Relaxed structures: Ni2Ga with Bi on 2 of 8 Ga sites

The cell and atoms relaxed within their starting symmetry. The learned potential PET-MAD chose the sites of any additives.

The crystal (Bi2Ga6Ni16), relaxed in r2SCAN:
{"group": "P-1", "cell": {"a": 6.377, "b": 6.613, "c": 8.367, "alpha": 72.25, "beta": 71.41, "gamma": 64.98}, "sites": [["Bi", "2i", 0.0407, 0.6992, 0.0634], ["Ga", "2i", 0.0235, 0.6933, 0.5536], ["Ga", "2i", 0.4653, 0.8475, 0.6742], ["Ga", "2i", 0.466, 0.7732, 0.2022], ["Ni", "1e", 0.5, 0.5, 0], ["Ni", "1h", 0.5, 0.5, 0.5], ["Ni", "2i", 0.0096, 0.9748, 0.257], ["Ni", "2i", 0.2386, 0.2299, 0.1627], ["Ni", "2i", 0.239, 0.603, 0.7642], ["Ni", "2i", 0.2498, 0.5187, 0.3155], ["Ni", "2i", 0.2578, 0.26, 0.6192], ["Ni", "2i", 0.2608, 0.93, 0.4588], ["Ni", "2i", 0.3356, 0.9586, 0.9464]]}
